Relaxed structures: amorphous SiO2/HfO2 with an oxide layer of 75% Ga and 25% Mg

Each slab has the added oxide between SiO2 below and HfO2 above. Learned potentials melted, quenched and relaxed it. DFT then relaxed only its middle, for up to 12 steps.

A slab (Ga6Hf24Mg2O107Si24), relaxed in r2SCAN:
163
Lattice="10.5 0 0 0 10.5 0 0 0 29" pbc="T T F"
O 2.17 0.05 5.518
O 4.675 0.869 5.543
O 9.89 1.242 5.477
O 7.197 1.579 5.72
O 4.207 8.718 5.879
O 5.341 3.475 5.998
Si 3.661 10.243 6.148
Si 0.76 0.581 6.17
Si 5.706 1.906 6.263
O 4.379 6.017 6.257
O 2.787 3.875 6.359
Si 8.631 1.666 6.47
Si 4.265 4.461 6.712
Si 4.683 7.5 6.87
O 0.191 9.733 6.877
O 0.354 4.46 7.028
O 1.183 1.843 7.096
O 8.65 3.185 7.059
O 6.298 7.531 7.131
Si 1.56 3.396 7.307
O 8.454 5.859 7.434
O 8.646 0.603 7.713
Si 9.352 4.511 7.663
O 3.704 10.429 7.773
O 5.608 1.663 7.88
Si 7.62 7.162 8.018
O 8.622 8.437 8.015
Si 9.533 9.768 8.02
O 3.813 7.754 8.226
O 4.452 4.374 8.336
Si 4.726 0.668 8.803
O 2.054 3.38 8.852
O 2.434 5.881 9.196
O 9.582 4.357 9.259
Si 3.152 4.432 9.375
O 10.281 9.841 9.445
O 7.005 6.879 9.5
Si 3.152 7.276 9.574
O 5.754 10.253 9.713
O 3.803 1.403 9.926
O 2.071 8.415 9.88
Si 0.936 9.388 10.469
O 4.416 7.033 10.563
Si 9.714 4.588 10.837
Si 6.025 6.991 10.797
O 1.66 0.207 11.016
O 3.277 4.258 10.986
O 9.707 6.178 11.23
Si 3.149 0.773 11.289
Si 5.732 9.935 11.336
O 0.616 3.986 11.389
O 8.41 3.93 11.532
O 6.337 8.428 11.546
O 6.298 5.628 11.633
O 0.247 8.537 11.661
O 4.155 10.047 11.743
O 1.779 6.309 11.793
Si 2.007 4.671 11.943
Si 0.336 6.985 12.072
O 6.548 0.501 12.288
Si 7.147 4.468 12.392
O 3.023 1.845 12.458
O 6.309 3.131 12.801
Si 6.435 1.64 13.49
O 2.164 4.441 13.503
O 7.706 5.207 13.72
O 0.045 6.952 13.677
O 10.047 10.104 13.944
Ga 3.391 1.561 14.19
Ga 9.55 1.298 14.404
O 5.178 1.34 14.468
O 7.74 1.65 14.494
O 9.963 3.078 14.468
Mg 9.331 8.327 14.486
O 2.764 10.235 14.704
Ga 1.21 3.602 14.807
O 5.461 6.187 14.824
Si 7.098 6.079 14.957
Ga 1.192 6.678 15.141
O 2.95 7.01 15.055
O 7.776 7.499 15.127
Ga 0.973 10.022 15.201
O 2.429 2.414 15.417
Si 4.328 6.777 15.799
Mg 8.515 3.452 15.888
O 0.763 5.076 15.913
O 0.479 8.326 15.875
O 0.184 1.014 15.964
O 7.296 4.986 16.168
Ga 3.646 9.736 16.204
O 4.817 8.302 16.284
O 4.372 5.987 17.257
O 2.184 9.836 17.392
O 7.286 2.96 17.575
O 9.842 3.224 17.558
O 4.672 10.446 17.612
O 1.906 6.693 17.748
O 7.253 10.291 17.683
O 4.774 3.115 17.834
O 1.846 3.257 17.843
O 9.839 6.685 17.832
Hf 0.675 1.553 17.864
Hf 6.087 4.787 17.881
O 6.824 6.784 17.95
Hf 0.737 4.981 18.025
Hf 6.134 8.626 17.999
O 10.154 10.141 17.992
Hf 0.69 8.342 18.09
Hf 6.05 1.465 18.173
Hf 3.322 3.181 19.233
Hf 8.635 3.164 19.249
Hf 3.349 6.588 19.202
O 2.219 1.305 19.27
Hf 8.482 6.698 19.279
Hf 3.309 10.138 19.257
Hf 8.656 10.217 19.285
O 7.463 4.841 19.375
O 2.221 4.965 19.548
O 2.209 8.432 19.54
O 4.76 8.414 19.481
O 7.502 8.544 19.523
O 7.462 1.448 19.619
O 10.022 1.551 19.636
O 4.736 1.364 19.747
O 9.979 4.853 19.695
O 4.762 5.003 19.651
O 9.964 8.364 19.759
O 3.61 3.171 21.364
O 8.861 3.164 21.36
O 3.603 6.68 21.368
O 8.854 6.674 21.361
O 3.601 10.178 21.365
O 8.851 10.175 21.359
O 0.888 3.172 21.553
O 6.137 3.173 21.552
O 0.881 6.674 21.56
O 6.129 6.675 21.562
O 0.879 10.175 21.559
O 6.128 10.174 21.561
Hf 5.016 1.425 21.848
Hf 10.266 1.424 21.845
Hf 5.021 4.922 21.849
Hf 10.272 4.92 21.844
Hf 10.266 8.425 21.846
Hf 5.014 8.426 21.854
Hf 2.353 3.172 22.947
Hf 7.605 3.169 22.944
Hf 7.604 6.672 22.946
Hf 2.349 10.175 22.95
Hf 7.602 10.173 22.946
Hf 2.352 6.674 22.95
O 3.644 1.425 23.322
O 8.895 1.419 23.319
O 3.648 4.923 23.318
O 8.899 4.919 23.312
O 3.643 8.43 23.326
O 8.895 8.424 23.316
O 1.202 1.428 23.374
O 6.454 1.426 23.374
O 1.208 4.922 23.373
O 6.46 4.92 23.373
O 1.202 8.425 23.373
O 6.455 8.424 23.376

A slab (Ga6Hf24Mg2O107Si24), relaxed in r2SCAN:
163
Lattice="10.5 0 0 0 10.5 0 0 0 28" pbc="T T F"
O 2.688 8.373 5.03
O 8.114 7.74 5.127
O 5.634 8.903 5.069
O 8.917 5.226 5.362
O 0.233 7.231 5.351
O 9.83 2.774 5.574
O 2.514 5.866 5.7
Si 4.132 8.754 5.732
O 1.936 1.716 5.85
O 7.098 3.295 5.778
Si 9.237 6.753 5.79
Si 1.753 7.309 5.877
Si 7.04 8.724 5.874
O 4.581 2.198 6.039
O 4.945 4.82 6.02
Si 8.638 3.799 6.075
O 7.721 10.191 6.093
O 3.812 10.216 6.339
O 10.269 0.332 6.446
Si 0.407 1.832 6.401
Si 5.612 3.394 6.443
Si 3.354 1.25 6.551
Si 3.883 5.871 6.595
O 4.424 7.41 6.62
Si 8.854 0.055 7.205
O 9.16 6.843 7.413
O 6.888 8.104 7.395
O 1.863 7.658 7.497
O 8.757 3.938 7.702
O 0.353 2.418 7.94
O 5.71 3.415 8.048
O 3.043 1.366 8.119
O 8.46 1.379 8.055
O 3.432 5.638 8.15
O 9.001 9.326 8.25
Si 8.254 7.881 8.267
Si 9.342 2.672 8.533
Si 2.546 6.866 8.775
O 3.709 7.77 9.523
Si 5.159 3.704 9.567
Si 3.42 1.406 9.671
O 7.972 7.493 9.789
O 3.704 3.002 9.909
O 1.709 6.168 9.95
O 4.847 0.641 10.028
O 9.117 2.921 10.109
O 5.318 5.195 10.103
O 6.142 2.866 10.548
O 2.287 0.666 10.558
Ga 4.596 6.703 10.623
O 7.527 0.799 10.736
O 1.406 8.608 10.655
Si 6.008 1.3 10.926
O 10.095 6.65 11.147
Si 1.139 7.071 11.194
Si 8.727 7.471 11.235
Si 8.581 1.946 11.288
Si 2.144 9.812 11.481
O 9.866 1.087 11.691
O 9.178 8.969 11.743
O 3.578 9.494 12.104
O 7.713 6.635 12.171
O 4.766 6.919 12.394
Si 9.944 10.193 12.502
O 5.762 1.18 12.557
O 7.872 2.689 12.596
O 1.862 6.818 12.586
O 1.058 10.028 12.701
Ga 4.932 8.672 12.988
O 6.795 8.585 13.248
Si 6.546 2.305 13.503
Mg 5.293 5.416 13.59
Si 7.598 7.192 13.746
O 5.404 3.443 13.819
O 9.207 10.481 13.909
O 9.216 7.023 14.062
Ga 2.373 6.715 14.323
O 3.482 5.16 14.372
O 4.933 9.748 14.476
Mg 6.871 10.138 14.47
O 6.786 6.094 14.626
O 6.955 1.595 14.896
Ga 3.77 3.377 14.873
Ga 3.315 10.323 14.92
O 2.893 1.697 14.958
O 2.507 8.547 15.021
O 0.909 5.971 15.274
Si 10.035 6.856 15.424
O 7.862 8.736 15.504
Ga 9.543 9.858 15.549
O 0.023 8.346 15.884
O 0.679 0.156 16.584
O 3.308 3.538 16.729
O 5.929 3.572 16.744
O 9.086 6.336 16.658
O 0.768 3.475 16.848
O 3.397 6.743 16.82
O 3.22 10.451 16.837
O 5.993 0.048 16.926
O 8.572 0.233 16.898
O 8.427 3.495 16.882
Hf 1.891 1.807 17.069
Hf 7.096 1.864 17.095
Hf 7.166 5.223 17.103
O 6.253 7.062 17.103
Hf 1.849 8.765 17.093
Hf 1.886 5.214 17.251
Hf 7.064 8.874 17.322
O 1.145 6.991 17.644
Hf 4.523 0.023 18.427
Hf 4.574 3.537 18.406
Hf 9.772 3.489 18.385
Hf 4.571 6.983 18.386
Hf 9.832 0.144 18.495
Hf 9.888 6.978 18.539
O 0.462 1.767 18.634
O 5.653 1.817 18.61
O 5.684 5.214 18.617
O 0.351 8.959 18.59
O 0.385 5.118 18.746
O 5.552 8.808 18.749
O 3.095 1.775 18.756
O 8.332 5.308 18.835
O 8.385 8.651 18.808
O 3.073 8.767 18.805
O 8.338 1.777 18.872
O 3.126 5.139 18.876
O 4.222 3.503 20.529
O 9.474 3.495 20.532
O 4.229 6.995 20.53
O 9.477 6.998 20.529
O 4.227 10.493 20.532
O 9.476 10.495 20.531
O 1.697 3.496 20.727
O 6.948 3.497 20.726
O 1.704 6.998 20.721
O 6.952 6.998 20.729
O 1.701 10.497 20.727
O 6.951 10.496 20.723
Hf 2.813 1.747 21.016
Hf 8.065 1.747 21.015
Hf 2.816 5.248 21.014
Hf 8.064 5.247 21.015
Hf 2.82 8.748 21.015
Hf 8.069 8.747 21.016
Hf 0.228 3.495 22.115
Hf 5.477 3.497 22.113
Hf 0.234 6.997 22.111
Hf 5.482 6.997 22.115
Hf 0.232 10.494 22.115
Hf 5.484 10.495 22.113
O 1.377 1.746 22.543
O 6.628 1.745 22.538
O 9.437 1.748 22.488
O 4.188 1.752 22.484
O 1.378 5.247 22.537
O 4.185 5.25 22.49
O 6.626 5.245 22.54
O 9.437 5.25 22.486
O 1.384 8.745 22.538
O 4.193 8.746 22.489
O 6.634 8.748 22.541
O 9.443 8.748 22.489

A slab (Ga6Hf24Mg2O107Si24), relaxed in r2SCAN:
163
Lattice="10.5 0 0 0 10.5 0 0 0 28" pbc="T T F"
O 8.064 9.692 5.143
O 6.904 7.275 5.384
O 8.141 2.042 5.584
O 1.143 9.414 5.648
O 1.685 6.778 5.654
O 9.667 7.594 5.659
O 4.306 6.373 5.781
Si 8.178 8.204 5.848
O 1.596 1.596 5.962
O 2.412 4.269 6.022
Si 8.206 0.493 6.138
Si 0.683 7.931 6.182
O 10.346 3.455 6.337
Si 2.838 5.842 6.308
Si 5.647 7.048 6.436
Si 0.858 0.258 6.53
Si 1.409 3.101 6.595
O 9.749 0.4 6.652
Si 8.802 3.103 6.661
O 8.108 4.556 6.836
O 6.993 0.261 7.233
O 5.395 8.51 7.166
O 7.948 8.412 7.469
O 6.148 6.028 7.585
O 0.767 7.976 7.812
O 2.857 6.079 7.902
Si 6.639 9.309 7.901
O 8.52 2.298 8.057
O 1.36 10.481 8.053
O 1.627 2.932 8.182
Si 7.375 5.182 8.153
Si 0.899 9.18 8.903
O 6.852 3.969 9.087
O 8.37 6.034 9.147
Si 7.757 2.678 9.44
Si 2.876 5.821 9.483
O 6.419 9.287 9.483
O 10.046 9.477 9.644
Si 2.166 2.909 9.712
O 3.032 4.265 9.856
O 2.128 8.872 9.943
O 4.184 6.596 9.986
O 6.738 1.664 10.145
O 3.051 1.686 10.288
O 1.632 6.405 10.402
O 8.873 2.912 10.588
O 0.913 2.985 10.734
Si 7.916 6.353 10.665
O 6.37 6.08 10.829
Si 6.811 8.949 10.997
O 8.153 7.954 11.096
Si 1.948 7.831 11.157
Si 4.967 6.768 11.385
Mg 9.644 9.521 11.414
Si 10.11 2.654 11.564
Si 6.525 1.216 11.691
O 7.361 10.284 11.719
O 8.662 5.47 11.768
O 5.616 8.244 11.78
O 4.989 0.85 11.862
Si 3.457 1.377 11.859
O 3.302 7.637 12.06
O 10.092 1.118 12.191
O 0.826 8.415 12.22
O 2.618 0.163 12.464
O 3.345 2.763 12.707
O 4.789 5.781 12.744
O 7.027 2.184 12.877
O 10 3.579 12.9
Si 9.06 4.857 13.197
O 9.262 9.598 13.359
Ga 3.797 4.256 13.541
Ga 1.836 9.492 13.568
Si 9.978 0.522 13.738
O 9.963 6.096 13.797
Ga 3.634 7.045 13.822
O 2.468 5.508 14.039
Ga 9.248 7.864 13.982
O 7.875 4.485 14.26
O 0.83 0.203 14.52
O 7.521 7.998 14.601
O 2.321 8.08 14.636
O 9.179 1.449 14.775
Mg 6.254 5.87 14.777
O 6.816 0.329 14.926
Hf 7.324 2.325 14.864
O 4.98 4.226 14.94
Ga 1.149 6.505 14.892
O 4.947 7.39 15.003
O 10.433 7.905 15.321
Si 7.267 9.386 15.455
O 8.609 9.571 16.47
O 6.178 2.631 16.614
O 8.633 2.714 16.729
O 0.844 5.831 16.663
O 6.241 9.048 16.687
O 0.659 2.598 16.831
O 3.528 5.925 16.843
O 6.101 5.907 16.821
O 3.595 2.343 16.946
Hf 9.966 0.892 17.021
Hf 4.64 4.172 17.018
O 8.83 6.063 16.969
Hf 4.623 7.684 17.004
O 3.71 9.624 17.004
O 0.582 9.638 17.149
Hf 9.9 7.853 17.228
Hf 9.863 4.298 17.256
Ga 4.36 0.773 17.529
Hf 7.258 2.572 18.334
Hf 2.103 5.949 18.343
O 8.374 0.766 18.372
Hf 2.006 2.499 18.381
Hf 7.301 6.051 18.388
Hf 2.104 9.482 18.419
Hf 7.231 9.548 18.413
O 3.115 7.722 18.509
O 3.129 4.206 18.57
O 8.375 7.919 18.604
O 5.826 0.742 18.692
O 8.401 4.267 18.689
O 0.478 0.979 18.819
O 5.846 4.187 18.765
O 0.591 4.316 18.83
O 0.628 7.628 18.8
O 5.828 7.741 18.802
O 3.013 0.757 18.856
O 1.707 2.518 20.479
O 6.962 2.514 20.487
O 1.711 6.013 20.479
O 6.962 6.008 20.483
O 1.707 9.511 20.478
O 6.956 9.517 20.485
O 4.432 2.514 20.672
O 9.683 2.518 20.683
O 4.435 6.014 20.68
O 9.683 6.017 20.675
O 4.431 9.517 20.681
O 9.677 9.514 20.67
Hf 0.292 0.764 20.959
Hf 5.547 0.766 20.97
Hf 0.298 4.268 20.964
Hf 5.549 4.263 20.967
Hf 0.296 7.768 20.96
Hf 5.545 7.765 20.967
Hf 2.959 2.513 22.063
Hf 8.211 2.515 22.073
Hf 2.959 6.013 22.066
Hf 8.212 6.014 22.068
Hf 2.956 9.514 22.065
Hf 8.21 9.513 22.067
O 1.66 0.764 22.431
O 6.913 0.768 22.446
O 1.661 4.269 22.441
O 6.914 4.264 22.445
O 1.664 7.766 22.435
O 6.916 7.764 22.437
O 4.101 0.768 22.491
O 9.355 0.76 22.487
O 4.104 4.26 22.486
O 9.357 4.269 22.492
O 4.105 7.763 22.491
O 9.358 7.767 22.488

A slab (Ga6Hf24Mg2O107Si24), relaxed in r2SCAN:
163
Lattice="10.5 0 0 0 10.5 0 0 0 29" pbc="T T F"
O 3.106 8.949 5.441
O 0.48 10.253 5.47
O 5.95 8.423 5.592
O 4.925 0.256 5.921
O 8.492 9.428 6.028
Si 4.584 9.181 6.119
O 8.967 1.576 6.17
Si 1.683 9.349 6.164
Si 9.61 0.079 6.348
O 7.892 6.78 6.267
Si 7.364 8.308 6.436
O 0.907 7.991 6.557
O 6.48 2.259 6.684
O 8.209 4.13 6.86
O 10.202 5.732 6.979
Si 5.309 1.259 7.125
Si 8.014 2.541 7.092
Si 8.597 5.654 7.211
O 3.987 2.076 7.494
O 2.145 10.183 7.476
Si 0.682 6.831 7.635
O 4.511 8.769 7.713
O 10.131 0.107 7.906
O 2.105 6.207 8.007
O 7.072 8.589 8.019
O 5.833 0.377 8.388
Si 1.116 0.447 8.469
O 1.533 2.036 8.454
O 8.243 2.182 8.664
Si 3.064 2.583 8.692
Si 5.747 9.278 8.658
O 3.358 4.165 8.759
O 8.265 6.064 8.761
O 0.012 7.313 9.04
Si 2.675 5.5 9.327
O 3.929 6.365 9.867
Si 9.122 6.976 9.86
O 0.99 10.355 9.986
O 3.674 1.952 10.066
Si 8.56 2.82 10.079
O 9.93 3.686 10.13
O 5.441 8.664 10.114
O 2.839 8.68 10.232
O 1.571 5.156 10.433
O 8.414 8.306 10.526
O 7.253 3.705 10.559
Si 4.131 7.789 10.605
O 8.788 1.575 11.073
Si 0.704 3.972 11.103
Si 1.85 9.582 11.14
O 1.556 2.647 11.343
O 9.392 6.177 11.264
Si 2.933 1.839 11.486
O 2.66 0.305 11.839
Si 6.912 3.765 12.144
Si 8.194 8.716 12.108
O 4.254 7.505 12.166
O 7.403 10.207 12.272
Si 8.066 1.193 12.454
O 1.48 8.715 12.452
O 0.292 4.485 12.579
O 6.798 2.219 12.656
Si 9.469 5.402 12.695
O 3.802 2.321 12.764
O 8.214 4.433 12.828
O 5.707 4.58 12.853
O 7.024 7.923 12.902
O 9.497 8.838 12.995
Mg 5.62 6.619 13.224
Mg 3.278 8.514 13.544
O 4.595 10.345 13.59
O 9.084 1.282 13.657
Ga 0.269 7.926 13.949
Si 3.925 1.251 13.992
O 9.591 6.317 14.027
Ga 6.225 9.459 13.952
O 1.946 7.348 14.557
O 5.04 8.114 14.59
O 2.521 1.052 14.757
Hf 5.915 4.135 14.961
O 4.938 2.052 15.052
O 6.822 5.915 15.059
O 7.623 3.263 15.282
O 4.25 5.493 15.324
O 7.101 10.367 15.31
Hf 8.823 1.733 15.552
Ga 8.598 6.629 15.778
Ga 2.587 6.256 15.881
O 10.069 7.971 15.865
O 10.392 0.363 16.111
O 10.454 2.98 16.075
Hf 5.479 7.106 16.259
Hf 1.504 1.655 16.397
O 7.366 7.934 16.431
Si 4.777 2.071 16.719
O 3.493 7.566 16.904
O 3.272 2.406 17.038
O 5.709 3.365 16.967
O 8.817 5.304 17.13
O 7.967 1.2 17.325
O 1.596 5.509 17.28
Hf 0.036 9.262 17.312
Hf 7.048 9.786 17.283
O 5.218 0.699 17.517
O 1.9 0.003 17.632
O 5.775 5.74 17.701
Hf 10.482 4.235 17.838
O 5.466 8.518 18.054
Hf 3.361 9.124 18.236
O 8.827 9.502 18.185
Hf 7.16 4.202 18.284
O 1.121 2.546 18.365
O 1.377 8.185 18.426
O 8.971 3.212 18.751
Hf 1.91 6.424 19.247
Hf 8.62 1.252 19.251
Ga 1.694 1.176 19.437
O 6.61 2.589 19.351
Hf 5.196 6.657 19.38
Ga 5.407 1.197 19.491
O 0.322 5.265 19.611
O 6.926 0.047 19.659
O 0 0.38 19.698
O 3.55 0.358 19.662
O 3.63 5.392 19.667
O 3.527 7.912 19.734
O 6.864 5.418 19.816
O 1.767 1.327 21.399
O 5.268 1.326 21.402
O 8.768 1.327 21.402
O 1.769 6.579 21.408
O 5.268 6.574 21.405
O 8.772 6.579 21.405
O 5.27 4.048 21.599
O 1.772 4.051 21.597
O 8.771 4.051 21.602
O 1.771 9.299 21.6
O 5.271 9.298 21.597
O 8.77 9.299 21.599
Hf 0.021 5.166 21.89
Hf 3.521 5.165 21.888
Hf 7.021 5.163 21.887
Hf 0.019 10.414 21.883
Hf 3.522 10.412 21.882
Hf 7.022 10.414 21.886
Hf 1.771 2.576 22.985
Hf 5.27 2.576 22.988
Hf 8.771 2.576 22.988
Hf 1.769 7.828 22.993
Hf 5.27 7.827 22.989
Hf 8.77 7.827 22.99
O 0.02 1.281 23.355
O 3.52 1.28 23.353
O 7.021 1.28 23.36
O 0.023 3.721 23.412
O 3.52 3.722 23.413
O 7.019 3.721 23.414
O 0.019 6.532 23.364
O 3.522 6.531 23.361
O 7.021 6.531 23.358
O 0.02 8.975 23.412
O 3.522 8.973 23.413
O 7.019 8.972 23.413

A slab (Ga6Hf24Mg2O107Si24), relaxed in r2SCAN:
163
Lattice="10.5 0 0 0 10.5 0 0 0 29" pbc="T T F"
O 5.563 3.87 5.481
O 8.309 4.967 5.496
O 2.836 3.386 5.716
O 0.028 6.51 5.755
O 0.514 9.245 5.871
O 0.252 3.848 5.979
O 1.137 1.319 6.173
Si 7.028 4.199 6.183
Si 9.777 5.136 6.217
O 6.629 0.207 6.376
O 9.182 0.542 6.395
O 7.637 2.713 6.392
Si 4.324 3.213 6.358
O 4.456 1.588 6.486
Si 1.472 2.885 6.452
O 4.326 9.26 6.535
Si 0.607 7.782 6.585
Si 0.201 0.11 6.706
Si 5.103 0.162 6.928
Si 7.81 1.194 6.891
O 2.194 7.564 6.903
O 6.644 5.121 7.478
Si 3.623 8.075 7.474
O 4.559 6.758 7.688
O 4.365 4.037 7.78
O 9.522 5.233 7.805
O 10.154 7.907 7.909
O 1.792 2.909 8.044
Si 5.218 5.362 8.246
O 0.399 10.289 8.328
O 5.194 0.178 8.535
O 7.838 1.337 8.493
O 3.38 8.829 8.899
Si 10.381 8.952 9.141
O 10.223 1.926 9.43
Si 9.459 5.268 9.442
Si 0.97 2.982 9.465
Si 8.966 0.945 9.606
Si 4.434 9.783 9.64
O 9.062 9.808 9.745
O 8.159 4.328 9.813
O 0.337 4.425 9.814
O 5.587 5.336 9.817
O 9.274 6.601 10.291
O 0.858 8.491 10.306
O 5.482 8.892 10.489
Si 6.784 4.558 10.621
O 3.558 0.126 10.706
O 1.984 2.558 10.674
O 6.288 3.009 10.844
O 8.576 1.441 11.258
O 6.302 0.522 11.703
Si 6.988 1.948 11.825
Si 0.727 8.899 11.86
Si 6.124 9.408 11.889
O 0.088 10.389 11.912
O 7.071 5.373 12.01
Mg 8.499 6.992 12.114
Si 3.256 10.214 12.23
Si 1.845 2.395 12.277
O 7.322 8.562 12.385
O 2.237 8.988 12.437
Si 9.735 1.089 12.553
O 0.248 2.338 12.615
O 10.365 7.888 12.74
O 2.605 1.047 12.892
O 4.681 9.638 12.889
O 2.506 3.575 13.101
O 7.28 2.624 13.209
Ga 6.345 5.194 13.698
O 8.988 0.747 13.894
O 4.983 3.945 13.925
O 5.644 6.776 14.146
O 8.834 6.44 14.265
Si 3.419 4.042 14.361
O 2.936 5.542 14.615
Ga 4.981 10.268 14.714
O 5.01 1.507 14.81
Ga 6.41 2.673 14.844
Hf 10.322 7.702 14.796
O 7.15 4.482 15.238
O 6.18 9.099 15.274
O 3.295 9.935 15.439
Si 5.774 7.555 15.512
O 10.145 9.466 15.547
O 0.552 1.656 15.676
O 3.128 3.138 15.715
Hf 9.313 0.788 15.89
O 1.488 7.648 15.925
Ga 8.286 5.853 15.953
Hf 2.462 1.245 16.051
O 7.598 1.937 16.111
Ga 2.748 6.349 16.181
O 4.325 7.431 16.361
O 6.929 7.081 16.566
O 9.621 7.131 16.697
O 8.952 4.66 17.348
O 2.223 5.065 17.449
Hf 3.6 9.114 17.386
O 3.907 0.82 17.549
O 5.48 3.544 17.481
O 1.702 10.139 17.474
O 8.778 9.696 17.634
Hf 0.312 8.503 17.695
Hf 7.397 3.251 17.81
Mg 0.201 3.46 17.788
O 5.564 9.392 17.88
O 9.426 1.933 17.951
O 1.831 2.323 17.951
Ga 7.206 8.527 18.013
Hf 3.64 3.444 18.141
O 2.403 7.708 18.299
O 7.029 1.673 18.985
O 7.704 7.217 19.093
Hf 8.808 0.491 19.225
Hf 5.367 0.552 19.194
Hf 2.174 0.736 19.23
Hf 8.939 5.801 19.214
O 0.099 7.154 19.186
Hf 1.861 5.988 19.269
O 0.309 4.561 19.531
O 3.84 2.011 19.641
O 7.564 4.32 19.566
O 3.492 4.723 19.636
O 3.605 9.807 19.596
O 0.225 10.108 19.55
O 7.176 9.82 19.707
O 1.956 0.497 21.302
O 5.461 0.494 21.302
O 8.959 0.498 21.303
O 1.965 5.747 21.316
O 5.464 5.746 21.316
O 8.967 5.752 21.322
O 1.96 3.22 21.507
O 5.463 3.219 21.504
O 8.962 3.224 21.511
O 1.965 8.467 21.499
O 5.463 8.465 21.5
O 8.964 8.47 21.508
Hf 0.213 4.338 21.803
Hf 3.712 4.335 21.796
Hf 7.212 4.338 21.801
Hf 0.214 9.585 21.784
Hf 3.713 9.584 21.782
Hf 7.212 9.583 21.786
Hf 1.959 1.745 22.89
Hf 5.461 1.745 22.889
Hf 8.96 1.745 22.892
Hf 1.966 7.001 22.898
Hf 5.463 6.999 22.898
Hf 8.966 7.002 22.904
O 0.208 0.451 23.259
O 3.711 0.452 23.254
O 7.209 0.451 23.259
O 0.21 2.892 23.325
O 3.71 2.893 23.32
O 7.209 2.893 23.323
O 0.221 5.705 23.279
O 3.716 5.704 23.271
O 7.214 5.704 23.276
O 0.217 8.148 23.318
O 3.714 8.149 23.318
O 7.212 8.147 23.32

A slab (Ga6Hf24Mg2O107Si24), relaxed in r2SCAN:
163
Lattice="10.5 0 0 0 10.5 0 0 0 28" pbc="T T F"
O 8.124 0.929 5.076
O 7.974 6.078 5.22
O 0.269 1.223 5.348
O 9.106 3.44 5.277
O 7.489 8.835 5.293
O 5.513 0.102 5.389
Si 9.298 1.867 5.714
Si 7.098 10.354 5.738
O 2.879 0.58 5.888
O 4.642 2.486 5.981
Si 8.251 4.642 5.998
O 5.643 7.14 6.013
Si 7.268 7.373 5.973
O 6.774 4.021 6.198
O 4.247 4.987 6.235
O 1.047 9.253 6.153
Si 1.318 0.357 6.268
Si 4.408 0.924 6.272
O 2.831 7.26 6.332
Si 5.257 3.793 6.667
Si 4.265 6.544 6.655
Si 1.547 7.996 7.059
O 7.22 0.104 7.35
O 9.171 1.807 7.334
O 0.276 7.023 7.341
O 9.016 5.047 7.388
O 8.074 7.434 7.407
O 1.049 0.831 7.805
O 4.71 0.629 7.862
Si 9.333 6.546 7.962
O 5.75 8.758 8.166
O 5.366 3.629 8.28
O 4.401 6.579 8.277
Si 6.03 10.327 8.403
Si 10.263 1.562 8.487
O 2.059 8.61 8.466
O 2.837 3.448 8.84
O 0.272 2.934 9.175
Si 5.186 7.652 9.187
Si 4.321 3.707 9.504
O 9.577 0.657 9.604
O 9.45 6.536 9.577
O 6.397 0.113 9.918
Si 1.694 3 9.912
Si 2.533 8.31 9.988
O 6.306 7.001 10.138
O 4.134 8.405 10.152
O 4.762 2.498 10.45
O 2.12 6.791 10.386
O 4.046 5.001 10.501
O 2.007 1.614 10.691
O 9.357 8.869 10.654
Si 9.459 7.308 10.999
O 1.986 9.457 10.962
Si 9.428 10.436 11.024
O 1.613 4.176 11.073
Si 2.66 5.503 11.217
Si 6.6 10.426 11.517
Si 1.717 0.363 11.69
Si 6.535 7.314 11.722
O 8.115 0.396 11.812
Si 5.408 2.478 11.934
O 6.826 3.252 11.864
O 8.122 6.86 11.921
O 0.13 0.355 12.003
O 6.413 8.902 11.958
O 0.041 6.971 12.128
O 5.613 0.898 12.309
O 5.654 6.503 12.733
O 2.489 5.677 12.797
O 4.294 3.056 12.921
O 9.63 4.501 13.022
O 2.489 0.539 13.091
Ga 8.021 3.629 13.137
Mg 1.036 4.066 13.135
Ga 9.45 6.3 13.461
O 8.211 2.269 14.381
O 0.504 1.51 14.548
O 7.162 4.651 14.477
Ga 5.931 6.038 14.471
Si 1.992 0.843 14.627
Ga 2.748 5.816 14.647
Ga 4.286 3.216 14.692
O 4.402 5.079 14.829
O 8.761 9.568 14.765
O 1.712 4.304 14.966
O 9.184 6.883 15.079
Hf 9.31 0.774 15.338
O 2.892 2.06 15.28
O 2.404 7.268 15.594
O 5.975 7.441 15.601
O 1.999 10.056 15.562
Ga 7.181 3.155 15.715
O 5.478 2.632 15.919
Hf 8.933 8.317 16.414
Hf 1.922 3.288 16.808
O 8.16 1.766 16.857
Hf 1.958 8.56 16.911
O 10.146 10.057 16.895
O 7.295 9.693 17.072
O 3.536 4.429 17.183
O 7.528 4.236 17.256
O 0.269 4.577 17.268
Hf 5.798 8.36 17.296
O 3.926 9.254 17.318
O 0.404 2.031 17.472
O 0.092 7.578 17.479
Mg 4.869 3.011 17.764
O 7.751 7.221 17.754
Hf 9.261 3.237 17.897
O 3.107 1.929 17.952
O 5.339 6.779 18.467
O 2.3 7.022 18.472
O 5.636 1.484 18.595
Hf 3.913 0.296 18.692
Hf 0.075 0.395 18.713
Hf 7.346 0.484 18.659
Hf 7.106 5.62 18.682
Hf 0.492 5.963 18.679
Hf 3.7 5.628 18.756
O 1.903 9.935 18.992
O 9.001 1.82 19.245
O 5.453 4.369 19.189
O 1.944 4.535 19.247
O 9.061 4.828 19.22
O 5.678 9.584 19.208
O 9.01 9.723 19.245
O 0.265 0.407 20.841
O 3.764 0.414 20.838
O 7.265 0.414 20.84
O 0.268 5.657 20.845
O 3.765 5.665 20.843
O 7.264 5.666 20.845
O 0.267 3.131 21.036
O 3.766 3.139 21.039
O 7.269 3.14 21.033
O 0.265 8.381 21.026
O 3.766 8.387 21.04
O 7.264 8.388 21.039
Hf 2.015 4.252 21.328
Hf 5.517 4.256 21.324
Hf 9.019 4.254 21.327
Hf 2.014 9.501 21.32
Hf 5.515 9.504 21.325
Hf 9.016 9.503 21.321
Hf 0.265 1.663 22.426
Hf 3.764 1.666 22.424
Hf 7.266 1.67 22.422
Hf 0.266 6.918 22.425
Hf 3.765 6.916 22.429
Hf 7.265 6.919 22.43
O 2.014 0.371 22.792
O 5.512 0.376 22.795
O 9.014 0.373 22.793
O 5.518 2.816 22.848
O 2.018 5.623 22.799
O 5.513 5.625 22.798
O 9.016 5.625 22.798
O 9.019 8.068 22.849
O 2.013 2.813 22.856
O 9.016 2.815 22.853
O 2.01 8.066 22.851
O 5.516 8.067 22.857
